Relaxed structures: HfZrSeS5

In HfZrSeS5, every S atom was replaced by O or Te. Each began in the structure of HfZrSeS5, and the atoms and the lattice relaxed within its symmetry.

HfZrSeS5 (Pm), relaxed in r2SCAN+D3(BJ) (VASP):
{"group": "Pm", "cell": {"a": 5.121, "b": 3.628, "c": 9.187, "beta": 97.72}, "sites": [["Hf", "1a", 0.9904, 0, 0.9777], ["S", "1a", 0.3826, 0, 0.4431], ["S", "1a", 0.5143, 0, 0.075], ["S", "1b", 0.0378, 0.5, 0.1787], ["S", "1b", 0.1487, 0.5, 0.8067], ["S", "1b", 0.7459, 0.5, 0.8102], ["Se", "1a", 0.8186, 0, 0.4742], ["Zr", "1b", 0.5622, 0.5, 0.2805]]}

HfZrSeS5 (Pm), relaxed in rev-vdW-DF2 (VASP):
{"group": "Pm", "cell": {"a": 5.111, "b": 3.625, "c": 9.189, "beta": 97.39}, "sites": [["Hf", "1a", 0.9927, 0, 0.9774], ["S", "1a", 0.374, 0, 0.4416], ["S", "1a", 0.5154, 0, 0.0747], ["S", "1b", 0.0382, 0.5, 0.1798], ["S", "1b", 0.1545, 0.5, 0.805], ["S", "1b", 0.7454, 0.5, 0.8101], ["Se", "1a", 0.8188, 0, 0.4765], ["Zr", "1b", 0.5615, 0.5, 0.2812]]}

HfZrSeS5 (Pm), relaxed in optPBE-vdW (VASP):
{"group": "Pm", "cell": {"a": 5.191, "b": 3.661, "c": 9.395, "beta": 97.63}, "sites": [["Hf", "1a", 0.9911, 0, 0.9797], ["S", "1a", 0.3795, 0, 0.4378], ["S", "1a", 0.5149, 0, 0.0762], ["S", "1b", 0.0376, 0.5, 0.1783], ["S", "1b", 0.1509, 0.5, 0.8106], ["S", "1b", 0.7467, 0.5, 0.8137], ["Se", "1a", 0.8179, 0, 0.4712], ["Zr", "1b", 0.5618, 0.5, 0.2786]]}

HfZrSeO5 (Pm), relaxed in rev-vdW-DF2 (VASP):
{"group": "Pm", "cell": {"a": 4.068, "b": 3.291, "c": 8.059, "beta": 95.45}, "sites": [["Hf", "1a", 0.9837, 0, 0.9808], ["O", "1a", 0.337, 0, 0.4078], ["O", "1a", 0.505, 0, 0.0829], ["O", "1b", 0.0143, 0.5, 0.158], ["O", "1b", 0.1446, 0.5, 0.8353], ["O", "1b", 0.7721, 0.5, 0.8332], ["Se", "1a", 0.9068, 0, 0.4793], ["Zr", "1b", 0.537, 0.5, 0.2688]]}

HfZrSeO5 (Pm), relaxed in optPBE-vdW (VASP):
{"group": "Pm", "cell": {"a": 4.101, "b": 3.311, "c": 8.205, "beta": 95.62}, "sites": [["Hf", "1a", 0.9826, 0, 0.9821], ["O", "1a", 0.338, 0, 0.4046], ["O", "1a", 0.5049, 0, 0.0839], ["O", "1b", 0.0141, 0.5, 0.1572], ["O", "1b", 0.1432, 0.5, 0.8386], ["O", "1b", 0.7706, 0.5, 0.836], ["Se", "1a", 0.9094, 0, 0.476], ["Zr", "1b", 0.5376, 0.5, 0.2675]]}

HfZrSeTe5 (Pm), relaxed in rev-vdW-DF2 (VASP):
{"group": "Pm", "cell": {"a": 5.819, "b": 3.856, "c": 10.021, "beta": 99.22}, "sites": [["Hf", "1a", 0.9837, 0, 0.9614], ["Se", "1a", 0.8468, 0, 0.4539], ["Te", "1a", 0.3684, 0, 0.4752], ["Te", "1a", 0.5128, 0, 0.0766], ["Te", "1b", 0.0472, 0.5, 0.1879], ["Te", "1b", 0.1719, 0.5, 0.7845], ["Te", "1b", 0.6887, 0.5, 0.7969], ["Zr", "1b", 0.581, 0.5, 0.3098]]}

HfZrSeTe5 (Pm), relaxed in optPBE-vdW (VASP):
{"group": "Pm", "cell": {"a": 5.91, "b": 3.934, "c": 10.312, "beta": 98.58}, "sites": [["Hf", "1a", 0.9847, 0, 0.966], ["Se", "1a", 0.8307, 0, 0.4438], ["Te", "1a", 0.3832, 0, 0.4719], ["Te", "1a", 0.5114, 0, 0.0783], ["Te", "1b", 0.0437, 0.5, 0.186], ["Te", "1b", 0.1754, 0.5, 0.7945], ["Te", "1b", 0.697, 0.5, 0.8046], ["Zr", "1b", 0.5744, 0.5, 0.301]]}
